Relaxed structures from a DFT study of these cases:
- a top Al atom (originally bonded to 3 O) carrying 1 acac (the surface has 1 H on its O atoms) on bare α-Al2O3(0001)
- the reaction Al(acac)* + Hacac(g) → Al(acac)2* + H* (on O) at a top Al atom (originally bonded to 3 O) on bare α-Al2O3(0001)
- a top Al atom (originally bonded to 3 O) carrying 2 acac (the surface has 2 H on its O atoms) on bare α-Al2O3(0001)

They can include metastable forms and reference structures, such as a clean host or a free molecule. Learned potentials proposed many of the starting structures, and made any amorphous part.

A slab (Al56C10H16O88), relaxed in r2SCAN+rVV10 with the first 35 atoms held:
170
Lattice="12.5758 0 0 -6.2879 10.891 0 0 0 27.5" pbc="T T F"
Al 0.001 0 6
Al 8.085 1.556 6
Al 3.594 3.112 6
Al -0.897 4.668 6
Al 7.187 6.224 6
Al 2.696 7.78 6
Al -1.796 9.335 6
O 11.002 0.59 6.137
O 1.299 1.069 6.137
O 3.871 1.453 6.137
O 6.511 2.146 6.137
O 9.383 2.625 6.137
O -0.621 3.009 6.137
O 2.019 3.702 6.137
O 4.892 4.181 6.137
O 7.464 4.565 6.137
O -2.472 5.258 6.137
O 0.401 5.737 6.137
O 2.972 6.121 6.137
O 5.612 6.814 6.137
O -4.091 7.293 6.137
O -1.519 7.677 6.137
O 1.121 8.369 6.137
O 3.994 8.848 6.137
O 6.565 9.233 6.137
O -3.37 9.925 6.137
O -0.498 10.404 6.137
O 2.074 10.789 6.137
Al 5.391 1.038 7.002
Al 0.899 2.594 7.002
Al 8.984 4.149 7.002
Al 4.492 5.705 7.002
Al 0.001 7.261 7.002
Al -4.491 8.817 7.002
Al 3.594 10.373 7.002
Al 2.696 0.523 7.286
Al 10.782 2.077 7.279
Al 6.288 3.631 7.284
Al 1.8 5.185 7.284
Al -2.694 6.742 7.282
Al 5.388 8.296 7.282
Al 0.898 9.854 7.283
O 4.273 0.057 8.295
O 6.793 0.556 8.287
O 9.594 0.927 8.275
O -0.216 1.617 8.277
O 2.306 2.116 8.284
O 5.101 2.483 8.287
O 7.865 3.175 8.283
O 10.377 3.676 8.266
O 0.615 4.05 8.273
O 3.381 4.735 8.279
O 5.888 5.228 8.27
O 8.693 5.608 8.286
O -1.113 6.294 8.273
O 1.398 6.792 8.274
O 4.209 7.163 8.285
O 6.974 7.842 8.282
O -3.086 8.342 8.289
O -0.288 8.719 8.287
O 2.482 9.393 8.284
O 5.004 9.891 8.282
O -4.774 10.26 8.279
Al -0.902 4.67 9.141
Al 0.015 0.003 9.169
Al 8.092 1.556 9.17
Al 3.593 3.124 9.186
Al 7.168 6.218 9.156
Al 2.694 7.767 9.178
Al -1.793 9.331 9.194
Al 5.378 1.036 9.579
Al 0.91 2.601 9.613
Al 8.982 4.165 9.614
Al 4.485 5.708 9.617
Al 0.004 7.27 9.58
Al -4.484 8.814 9.566
Al 3.591 10.356 9.56
O 1.115 0.956 10.449
O 9.203 2.528 10.45
O -0.639 3.24 10.422
O 8.396 0.106 10.497
O 11.168 0.455 10.456
O 3.886 1.661 10.51
O 6.689 2.027 10.475
O 2.218 3.604 10.46
O 4.72 4.083 10.473
O 7.44 4.784 10.454
O -2.274 5.15 10.461
O 0.23 5.662 10.465
O 2.966 6.345 10.46
O 5.804 6.688 10.485
O 8.316 7.209 10.491
O -1.499 7.886 10.494
O 1.288 8.266 10.489
O 3.817 8.765 10.488
O 6.606 9.418 10.511
O -3.219 9.801 10.521
O -0.687 10.325 10.499
Al 10.794 2.068 11.353
Al 6.29 3.607 11.399
Al 2.67 0.571 11.517
Al 1.812 5.176 11.485
Al -2.688 6.702 11.499
Al 5.391 8.27 11.497
Al 0.906 9.869 11.489
Al -0.865 4.698 11.687
Al 7.23 6.22 11.712
Al 0.008 0.041 11.755
Al 8.106 1.624 11.769
Al 3.567 3.143 11.789
Al 2.706 7.772 11.755
Al -1.803 9.339 11.783
O -0.401 1.603 12.51
Al -4.498 8.829 12.545
O 6.982 0.487 12.628
O 9.632 1.188 12.607
O 2.414 2.052 12.649
O 5.123 2.727 12.621
O 7.695 3.15 12.608
O -2.075 3.618 12.6
O 0.61 4.234 12.567
O 3.208 4.671 12.628
O 8.724 5.726 12.581
O -1.283 6.183 12.63
O 1.587 6.675 12.638
O 4.219 7.352 12.61
O 6.8 7.715 12.628
O -2.92 8.209 12.636
O -0.273 8.936 12.641
O 2.305 9.313 12.623
O 5.181 9.8 12.62
Al 3.6 10.401 12.614
O -4.781 10.499 12.648
O -2.204 10.875 12.641
Al 5.387 1.057 12.697
O 6.012 5.138 12.66
Al 0.01 7.27 12.716
Al 0.855 2.63 13.149
Al 4.381 5.761 13.21
H -1.638 3.269 13.398
Al 8.844 4.184 13.415
H 6.432 4.859 13.513
H 8.012 1.282 14.814
O 0.105 2.7 14.828
O 7.584 4.893 14.756
H -3.012 6.741 14.782
H 0.944 0.163 14.911
O 9.791 3.391 14.875
O 4.807 5.753 14.938
H 4.224 8.37 15.102
C -0.356 1.713 15.511
C 9.743 2.277 15.495
C 7.749 5.937 15.473
C 5.354 6.695 15.632
C -3.422 6.378 15.734
C 0.626 0.635 15.849
C 8.39 1.695 15.758
C 10.883 1.557 15.9
H -2.809 5.53 16.044
C 6.7 6.735 15.972
C 4.452 7.82 16.023
H 7.698 2.484 16.059
H 1.516 1.082 16.296
H 3.509 7.426 16.404
H 10.678 0.666 16.478
H 8.413 0.901 16.501
H -3.364 7.175 16.472
H -6.075 10.768 16.512
H 7.005 7.575 16.58
H 4.905 8.494 16.746

A slab (Al56C10H16O88), relaxed in r2SCAN+rVV10 with the first 35 atoms held:
170
Lattice="12.5758 0 0 -6.2879 10.891 0 0 0 27.5" pbc="T T F"
Al 0.001 0 6
Al 8.085 1.556 6
Al 3.594 3.112 6
Al -0.897 4.668 6
Al 7.187 6.224 6
Al 2.696 7.78 6
Al -1.796 9.335 6
O 11.002 0.59 6.137
O 1.299 1.069 6.137
O 3.871 1.453 6.137
O 6.511 2.146 6.137
O 9.383 2.625 6.137
O -0.621 3.009 6.137
O 2.019 3.702 6.137
O 4.892 4.181 6.137
O 7.464 4.565 6.137
O -2.472 5.258 6.137
O 0.401 5.737 6.137
O 2.972 6.121 6.137
O 5.612 6.814 6.137
O -4.091 7.293 6.137
O -1.519 7.677 6.137
O 1.121 8.369 6.137
O 3.994 8.848 6.137
O 6.565 9.233 6.137
O -3.37 9.925 6.137
O -0.498 10.404 6.137
O 2.074 10.789 6.137
Al 5.391 1.038 7.002
Al 0.899 2.594 7.002
Al 8.984 4.149 7.002
Al 4.492 5.705 7.002
Al 0.001 7.261 7.002
Al -4.491 8.817 7.002
Al 3.594 10.373 7.002
Al 2.689 0.52 7.286
Al 10.784 2.075 7.28
Al 6.295 3.639 7.281
Al 1.796 5.191 7.283
Al -2.697 6.74 7.284
Al 5.389 8.295 7.286
Al 0.901 9.847 7.285
O 4.276 0.061 8.306
O 6.791 0.568 8.29
O 9.602 0.925 8.271
O -0.203 1.613 8.279
O 2.328 2.109 8.304
O 5.086 2.481 8.286
O 7.857 3.153 8.289
O 10.378 3.67 8.269
O 0.621 4.044 8.276
O 3.374 4.746 8.27
O 5.886 5.222 8.269
O 8.696 5.601 8.273
O -1.111 6.297 8.276
O 1.393 6.798 8.276
O 4.201 7.161 8.279
O 6.978 7.843 8.274
O -3.09 8.337 8.284
O -0.297 8.739 8.306
O 2.478 9.395 8.282
O 5.002 9.889 8.279
O -4.771 10.262 8.277
Al -0.895 4.67 9.15
Al 8.121 1.539 9.181
Al 3.587 3.17 9.166
Al 7.178 6.223 9.168
Al 2.693 7.769 9.185
Al -1.828 9.317 9.209
Al -6.272 10.881 9.173
Al 5.386 1.048 9.487
Al 0.901 2.581 9.623
Al 8.992 4.159 9.609
Al 4.493 5.719 9.627
Al 0.002 7.272 9.594
Al -4.496 8.801 9.59
Al 3.597 10.348 9.576
O 11.173 0.461 10.449
O -0.644 3.229 10.427
O 7.462 4.779 10.413
O 5.808 6.714 10.439
O 8.389 0.108 10.477
O 1.133 0.944 10.465
O 6.599 2.013 10.544
O 9.177 2.516 10.458
O 2.223 3.577 10.461
O 4.696 4.044 10.451
O -2.273 5.146 10.455
O 0.229 5.654 10.471
O 2.96 6.331 10.461
O 8.307 7.193 10.492
O -1.504 7.903 10.499
O 1.291 8.268 10.496
O 3.81 8.751 10.483
O 6.587 9.425 10.499
O -3.212 9.79 10.508
O -0.681 10.413 10.567
O 3.992 1.611 10.653
Al 10.782 2.061 11.373
Al 6.324 3.703 11.388
Al 1.812 5.182 11.512
Al -2.722 6.676 11.505
Al 5.385 8.257 11.488
Al 0.941 9.847 11.528
Al 2.652 0.522 11.585
Al -0.005 0.025 11.75
Al -0.881 4.683 11.699
Al 8.1 1.599 11.805
Al 3.506 3.154 11.787
Al 7.182 6.182 11.759
Al 2.723 7.749 11.772
Al -1.834 9.293 11.829
Al 5.376 0.934 12.05
O -0.408 1.584 12.514
O 5.991 5.088 12.514
O 6.955 0.467 12.594
O 9.63 1.162 12.622
O 7.662 3.115 12.617
O 10.469 3.608 12.592
O 0.607 4.223 12.57
O 3.234 4.666 12.642
O 8.709 5.713 12.583
O -1.295 6.174 12.628
O 1.583 6.665 12.643
O 4.231 7.327 12.604
O 6.775 7.702 12.639
O -0.275 8.905 12.634
O 2.322 9.293 12.646
O 5.18 9.786 12.624
O -2.211 10.846 12.634
O 2.393 2.045 12.664
O 5.107 2.63 12.658
Al 0.005 7.246 12.748
O -2.947 8.178 12.665
Al -4.522 8.796 12.687
Al 3.609 10.383 12.73
O -4.806 10.467 12.674
Al 0.829 2.62 13.172
Al 4.514 5.719 13.175
H -1.701 3.279 13.413
H 5.413 2.92 13.525
Al 8.734 4.199 13.463
H 7.923 1.322 14.82
O 0.074 2.686 14.841
O 7.592 4.877 14.831
H -3.042 6.756 14.769
O 9.759 3.359 14.862
O 4.793 5.706 14.938
H 0.963 0.179 14.965
H 4.008 8.202 15.255
C -0.389 1.699 15.526
C 9.706 2.253 15.489
C 7.736 5.932 15.514
C -3.446 6.44 15.74
C 5.317 6.616 15.684
C 8.35 1.682 15.765
C 0.602 0.639 15.893
C 10.848 1.533 15.898
C 6.66 6.69 16.033
H 7.69 2.471 16.13
H -2.81 5.629 16.1
C 4.37 7.68 16.148
H 1.468 1.1 16.372
H -3.407 7.279 16.432
H 10.645 0.649 16.488
H 8.379 0.855 16.472
H -6.105 10.76 16.538
H 3.501 7.214 16.616
H 6.935 7.524 16.665
H 4.828 8.391 16.833

A slab (Al56C10H16O88), relaxed in r2SCAN+rVV10 with the first 35 atoms held:
170
Lattice="12.5758 0 0 -6.2879 10.891 0 0 0 27.5" pbc="T T F"
Al 0.001 0 6
Al 8.085 1.556 6
Al 3.594 3.112 6
Al -0.897 4.668 6
Al 7.187 6.224 6
Al 2.696 7.78 6
Al -1.796 9.335 6
O 11.002 0.59 6.137
O 1.299 1.069 6.137
O 3.871 1.453 6.137
O 6.511 2.146 6.137
O 9.383 2.625 6.137
O -0.621 3.009 6.137
O 2.019 3.702 6.137
O 4.892 4.181 6.137
O 7.464 4.565 6.137
O -2.472 5.258 6.137
O 0.401 5.737 6.137
O 2.972 6.121 6.137
O 5.612 6.814 6.137
O -4.091 7.293 6.137
O -1.519 7.677 6.137
O 1.121 8.369 6.137
O 3.994 8.848 6.137
O 6.565 9.233 6.137
O -3.37 9.925 6.137
O -0.498 10.404 6.137
O 2.074 10.789 6.137
Al 5.391 1.038 7.002
Al 0.899 2.594 7.002
Al 8.984 4.149 7.002
Al 4.492 5.705 7.002
Al 0.001 7.261 7.002
Al -4.491 8.817 7.002
Al 3.594 10.373 7.002
Al 2.695 0.524 7.288
Al 10.777 2.073 7.28
Al 6.289 3.633 7.29
Al 1.804 5.177 7.279
Al -2.703 6.743 7.283
Al 5.397 8.295 7.282
Al 0.9 9.862 7.284
O 4.274 0.068 8.289
O 6.791 0.557 8.287
O 9.583 0.918 8.278
O -0.219 1.618 8.278
O 2.298 2.123 8.279
O 5.1 2.484 8.283
O 7.865 3.171 8.278
O 10.373 3.665 8.261
O 0.603 4.067 8.286
O 3.373 4.74 8.277
O 5.889 5.229 8.269
O 8.701 5.609 8.276
O -1.103 6.287 8.278
O 1.404 6.801 8.282
O 4.213 7.158 8.271
O 6.99 7.845 8.273
O -3.06 8.341 8.306
O -0.287 8.717 8.3
O 2.46 9.376 8.306
O 4.992 9.886 8.281
O -4.77 10.261 8.279
Al 8.078 1.56 9.183
Al 3.596 3.122 9.187
Al -0.938 4.646 9.151
Al 7.18 6.221 9.174
Al 2.738 7.75 9.163
Al -1.792 9.373 9.211
Al -6.279 10.883 9.169
Al 0.004 7.261 9.479
Al 5.381 1.063 9.6
Al 0.899 2.59 9.607
Al 8.965 4.16 9.623
Al 4.511 5.694 9.627
Al -4.479 8.808 9.586
Al 3.576 10.368 9.577
O 1.114 0.957 10.445
O -0.631 3.26 10.436
O 2.202 3.6 10.445
O 7.454 4.788 10.433
O 5.803 6.732 10.433
O 8.372 0.095 10.507
O 11.164 0.464 10.451
O 3.869 1.668 10.506
O 6.684 2.043 10.495
O 9.203 2.519 10.45
O 4.691 4.067 10.457
O -2.272 5.143 10.451
O 0.248 5.744 10.534
O 2.953 6.352 10.464
O 8.322 7.205 10.498
O 3.784 8.748 10.475
O 6.593 9.429 10.495
O -3.19 9.801 10.513
O -0.693 10.338 10.496
O -1.419 7.842 10.561
O 1.196 8.186 10.633
Al 10.782 2.075 11.376
Al 1.837 5.119 11.417
Al 2.663 0.592 11.518
Al 6.286 3.666 11.489
Al -2.732 6.679 11.546
Al 5.404 8.258 11.495
Al 0.887 9.91 11.556
Al 0 0.04 11.743
Al -0.898 4.698 11.737
Al 8.099 1.637 11.778
Al 3.573 3.16 11.804
Al 7.193 6.187 11.753
Al 2.767 7.793 11.763
Al -1.824 9.391 11.832
Al -0.089 7.345 12.03
O -0.403 1.602 12.508
O 6.021 5.132 12.528
O 9.627 1.182 12.617
O 2.396 2.075 12.642
O 7.696 3.126 12.633
O 10.475 3.618 12.611
O 0.626 4.258 12.569
O 3.201 4.725 12.622
O 8.713 5.734 12.607
O -1.271 6.216 12.591
O 1.507 6.707 12.65
O 4.223 7.32 12.621
O 6.787 7.724 12.629
O -2.934 8.231 12.639
Al -4.515 8.829 12.644
O -0.285 8.954 12.627
O 2.321 9.309 12.642
O 5.176 9.795 12.61
O -4.785 10.504 12.64
O 4.07 0.028 12.664
O 6.979 0.504 12.664
O 5.093 2.734 12.651
Al 3.606 10.407 12.714
Al 5.389 1.083 12.763
Al 0.838 2.641 13.156
Al 4.546 5.695 13.19
H -1.703 3.286 13.435
Al 8.721 4.223 13.496
H 1.589 6.321 13.528
O 0.089 2.717 14.827
H -3.044 6.81 14.752
H 0.959 0.198 14.935
H 7.993 1.28 14.852
O 9.768 3.401 14.888
O 7.587 4.92 14.851
O 4.736 5.766 14.96
H 3.962 8.261 15.328
C -0.371 1.731 15.517
C 9.724 2.292 15.51
C 7.723 5.995 15.503
C -3.463 6.517 15.723
C 5.29 6.671 15.694
C 8.372 1.711 15.787
C 0.618 0.664 15.869
C 10.87 1.569 15.903
C 6.64 6.757 16.007
H 7.68 2.505 16.073
H -2.826 5.718 16.11
C 4.352 7.725 16.201
H 1.495 1.119 16.333
H -3.432 7.372 16.396
H 10.67 0.682 16.49
H 8.4 0.931 16.545
H -6.083 10.789 16.522
H 6.917 7.6 16.625
H 3.501 7.25 16.692
H 4.827 8.429 16.882

A slab (Al56C10H16O88), relaxed in r2SCAN+rVV10 with the first 35 atoms held:
170
Lattice="12.5758 0 0 -6.2879 10.891 0 0 0 27.5" pbc="T T F"
Al 0.001 0 6
Al 8.085 1.556 6
Al 3.594 3.112 6
Al -0.897 4.668 6
Al 7.187 6.224 6
Al 2.696 7.78 6
Al -1.796 9.335 6
O 11.002 0.59 6.137
O 1.299 1.069 6.137
O 3.871 1.453 6.137
O 6.511 2.146 6.137
O 9.383 2.625 6.137
O -0.621 3.009 6.137
O 2.019 3.702 6.137
O 4.892 4.181 6.137
O 7.464 4.565 6.137
O -2.472 5.258 6.137
O 0.401 5.737 6.137
O 2.972 6.121 6.137
O 5.612 6.814 6.137
O -4.091 7.293 6.137
O -1.519 7.677 6.137
O 1.121 8.369 6.137
O 3.994 8.848 6.137
O 6.565 9.233 6.137
O -3.37 9.925 6.137
O -0.498 10.404 6.137
O 2.074 10.789 6.137
Al 5.391 1.038 7.002
Al 0.899 2.594 7.002
Al 8.984 4.149 7.002
Al 4.492 5.705 7.002
Al 0.001 7.261 7.002
Al -4.491 8.817 7.002
Al 3.594 10.373 7.002
Al 2.698 0.528 7.287
Al 10.78 2.077 7.281
Al 6.285 3.629 7.287
Al 1.803 5.184 7.287
Al -2.693 6.738 7.276
Al 5.384 8.295 7.282
Al 0.902 9.854 7.284
O 4.263 0.051 8.302
O 6.788 0.554 8.289
O 9.594 0.925 8.277
O -0.221 1.625 8.277
O 2.3 2.118 8.286
O 5.095 2.475 8.284
O 7.865 3.175 8.284
O 10.375 3.68 8.271
O 0.611 4.051 8.279
O 3.377 4.733 8.277
O 5.891 5.219 8.267
O 8.694 5.614 8.284
O -1.116 6.293 8.276
O 1.399 6.79 8.278
O 4.205 7.161 8.276
O 6.985 7.841 8.272
O -3.081 8.348 8.289
O -0.28 8.718 8.28
O 2.488 9.39 8.286
O 5.016 9.888 8.293
O -4.779 10.261 8.283
Al -0.9 4.671 9.148
Al 0.013 0.027 9.175
Al 8.083 1.552 9.174
Al 3.59 3.122 9.197
Al 7.161 6.206 9.155
Al 2.704 7.764 9.189
Al -1.77 9.333 9.19
Al -4.488 8.809 9.504
Al 5.373 1.051 9.597
Al 0.905 2.613 9.623
Al 8.974 4.152 9.61
Al 4.48 5.694 9.627
Al 0.029 7.261 9.574
Al 3.591 10.35 9.569
O 1.101 0.966 10.449
O 9.204 2.519 10.448
O -0.658 3.247 10.438
O 5.803 6.717 10.421
O 8.385 0.097 10.49
O 11.179 0.446 10.457
O 3.865 1.65 10.514
O 6.684 2.036 10.489
O 2.202 3.608 10.476
O 4.703 4.059 10.455
O 7.487 4.803 10.474
O -2.299 5.156 10.475
O 0.214 5.658 10.477
O 2.961 6.341 10.464
O 8.32 7.224 10.506
O -1.488 7.896 10.459
O 1.289 8.261 10.492
O 3.82 8.759 10.497
O -0.709 10.316 10.5
O 6.659 9.385 10.559
O -3.272 9.766 10.566
Al 10.777 2.062 11.361
Al -2.64 6.749 11.376
Al 6.274 3.65 11.496
Al 1.821 5.17 11.521
Al 5.378 8.25 11.524
Al 0.904 9.853 11.487
Al 2.655 0.597 11.551
Al -0.883 4.691 11.708
Al 7.118 6.193 11.715
Al -0.001 0.059 11.783
Al 8.09 1.606 11.757
Al 3.57 3.155 11.805
Al 2.722 7.743 11.782
Al -1.814 9.339 11.811
Al -4.518 8.859 12.158
O -0.418 1.622 12.52
O 6.019 5.118 12.542
O 6.976 0.463 12.627
O 9.624 1.169 12.596
O 5.103 2.702 12.64
O 7.706 3.111 12.622
O 10.459 3.641 12.644
O 0.589 4.241 12.598
O -1.315 6.202 12.608
O 1.574 6.668 12.646
O 4.234 7.313 12.619
O 6.829 7.723 12.596
O -2.971 8.172 12.581
O -0.287 8.921 12.644
O 2.299 9.293 12.631
O 5.173 9.798 12.625
O -4.783 10.498 12.629
Al 5.387 1.046 12.726
O 2.403 2.066 12.662
O 3.225 4.682 12.651
O 8.722 5.747 12.7
Al 0.004 7.259 12.728
Al 3.588 10.384 12.656
O -2.211 10.87 12.653
Al 0.848 2.635 13.176
Al 4.525 5.693 13.2
H 8.824 6.471 13.343
H -1.665 3.262 13.419
Al 8.776 4.059 13.567
H 1.036 0.086 14.842
H 8.049 1.085 14.827
O 0.13 2.632 14.862
O 9.8 3.184 14.906
O 7.739 4.836 14.901
O 4.95 5.776 14.95
H 4.912 8.588 14.885
H -2.742 6.577 15.235
C -0.284 1.597 15.504
C 9.796 2.059 15.508
C 5.515 6.719 15.598
C 7.875 5.838 15.677
C 0.74 0.548 15.796
C 8.46 1.442 15.779
H 3.669 7.773 15.843
C 4.737 7.985 15.787
C 10.961 1.371 15.886
C -3.3 6.195 16.1
C 6.829 6.673 16.088
H 1.637 1.017 16.208
H 7.773 2.204 16.153
H 10.795 0.458 16.442
H -2.778 5.298 16.439
H 8.515 0.607 16.475
H -5.912 10.665 16.467
H 7.124 7.511 16.705
H 5.069 8.55 16.657
H -3.278 6.96 16.874

A slab (Al56C10H16O88), relaxed in r2SCAN+rVV10 with the first 35 atoms held:
170
Lattice="12.5758 0 0 -6.2879 10.891 0 0 0 27.5" pbc="T T F"
Al 0.001 0 6
Al 8.085 1.556 6
Al 3.594 3.112 6
Al -0.897 4.668 6
Al 7.187 6.224 6
Al 2.696 7.78 6
Al -1.796 9.335 6
O 11.002 0.59 6.137
O 1.299 1.069 6.137
O 3.871 1.453 6.137
O 6.511 2.146 6.137
O 9.383 2.625 6.137
O -0.621 3.009 6.137
O 2.019 3.702 6.137
O 4.892 4.181 6.137
O 7.464 4.565 6.137
O -2.472 5.258 6.137
O 0.401 5.737 6.137
O 2.972 6.121 6.137
O 5.612 6.814 6.137
O -4.091 7.293 6.137
O -1.519 7.677 6.137
O 1.121 8.369 6.137
O 3.994 8.848 6.137
O 6.565 9.233 6.137
O -3.37 9.925 6.137
O -0.498 10.404 6.137
O 2.074 10.789 6.137
Al 5.391 1.038 7.002
Al 0.899 2.594 7.002
Al 8.984 4.149 7.002
Al 4.492 5.705 7.002
Al 0.001 7.261 7.002
Al -4.491 8.817 7.002
Al 3.594 10.373 7.002
Al 2.704 0.516 7.286
Al 10.773 2.08 7.278
Al 6.288 3.63 7.283
Al 1.799 5.19 7.284
Al -2.692 6.743 7.289
Al 5.388 8.293 7.28
Al 0.898 9.853 7.284
O 4.271 0.058 8.287
O 6.788 0.553 8.265
O 9.599 0.93 8.264
O -0.202 1.609 8.286
O 2.295 2.116 8.288
O 5.098 2.49 8.275
O 7.874 3.184 8.258
O 10.402 3.676 8.293
O 0.608 4.046 8.283
O 3.366 4.716 8.291
O 5.886 5.234 8.275
O 8.703 5.613 8.287
O -1.113 6.292 8.281
O 1.407 6.781 8.285
O 4.199 7.148 8.276
O 6.973 7.852 8.287
O -3.088 8.356 8.295
O -0.282 8.707 8.282
O 2.479 9.391 8.279
O 4.991 9.883 8.273
O -4.779 10.294 8.308
Al 8.074 1.557 9.132
Al 3.607 3.095 9.194
Al -0.893 4.702 9.206
Al 7.182 6.229 9.178
Al 2.697 7.774 9.184
Al -1.775 9.338 9.198
Al 6.255 10.869 9.163
Al 0.912 2.603 9.505
Al 5.388 1.028 9.622
Al 8.977 4.168 9.611
Al 4.481 5.703 9.571
Al 0.01 7.266 9.593
Al -4.468 8.831 9.589
Al 3.573 10.351 9.595
O 11.189 0.481 10.429
O 6.705 2.053 10.409
O 9.18 2.514 10.414
O 7.453 4.792 10.439
O 8.379 0.113 10.453
O 3.868 1.666 10.469
O -0.57 3.176 10.487
O 2.14 3.555 10.526
O 4.688 4.091 10.473
O -2.272 5.118 10.497
O 0.212 5.653 10.484
O 2.99 6.311 10.5
O 5.773 6.698 10.482
O 8.308 7.217 10.495
O -1.496 7.878 10.496
O 1.306 8.259 10.493
O 3.812 8.728 10.452
O 6.596 9.471 10.476
O -3.201 9.83 10.536
O -0.679 10.287 10.464
O 1.091 1.109 10.643
Al 10.731 2.087 11.26
Al 6.282 3.618 11.409
Al 1.772 5.182 11.512
Al -2.669 6.731 11.487
Al 5.382 8.29 11.46
Al 0.918 9.879 11.489
Al 2.776 0.527 11.592
Al 8.068 1.558 11.692
Al 3.631 3.073 11.804
Al 7.205 6.177 11.766
Al 2.701 7.8 11.772
Al -1.754 9.373 11.803
Al 6.265 10.871 11.781
Al -0.973 4.629 11.863
Al 0.902 2.539 12.186
O 7.724 3.129 12.503
O 6.978 0.463 12.552
O 9.629 1.128 12.578
O 5.167 2.653 12.578
O 10.533 3.439 12.633
O 0.608 4.193 12.58
O 3.2 4.616 12.63
H 8.921 4.824 12.647
O 6.065 5.088 12.611
Al 4.491 5.698 12.648
O 8.738 5.778 12.603
O 1.588 6.671 12.641
O 4.223 7.367 12.636
O 6.799 7.731 12.613
O -2.885 8.225 12.636
O -0.24 8.918 12.641
O 2.332 9.327 12.64
O 5.133 9.763 12.561
O 4.189 0.009 12.691
O -0.478 1.524 12.676
O 2.474 2.007 12.66
O -1.296 6.181 12.669
Al 0.007 7.252 12.734
Al -4.469 8.805 12.661
O -4.775 10.469 12.651
Al 3.611 10.35 13.088
Al 5.493 1.06 13.196
H 7.415 3.144 13.411
Al 10.548 2.146 13.846
O 10.501 0.211 14.698
H 5.347 8.636 14.707
H 9.57 5.071 14.84
O 6.106 1.486 14.871
O 9.002 2.413 14.877
H 4.098 3.247 14.918
O -0.84 2.599 15.162
C 6.018 2.6 15.502
H 1.808 2.844 15.544
C 8.46 3.386 15.488
C 5.155 10.599 15.456
C 5.115 9.128 15.661
C -0.023 1.889 15.824
C 7.092 3.433 15.842
C 9.306 4.586 15.788
C 4.632 3.044 15.854
H 4.104 8.823 15.942
C -0.148 0.497 16.012
H 4.113 2.219 16.344
H -2.336 4.272 16.255
C 1.146 2.618 16.387
H 6.804 4.332 16.369
H 8.794 5.311 16.416
H 5.824 8.803 16.419
H 4.606 3.93 16.487
H 0.603 0.005 16.613
H 0.825 3.574 16.801
H 1.693 2.037 17.126
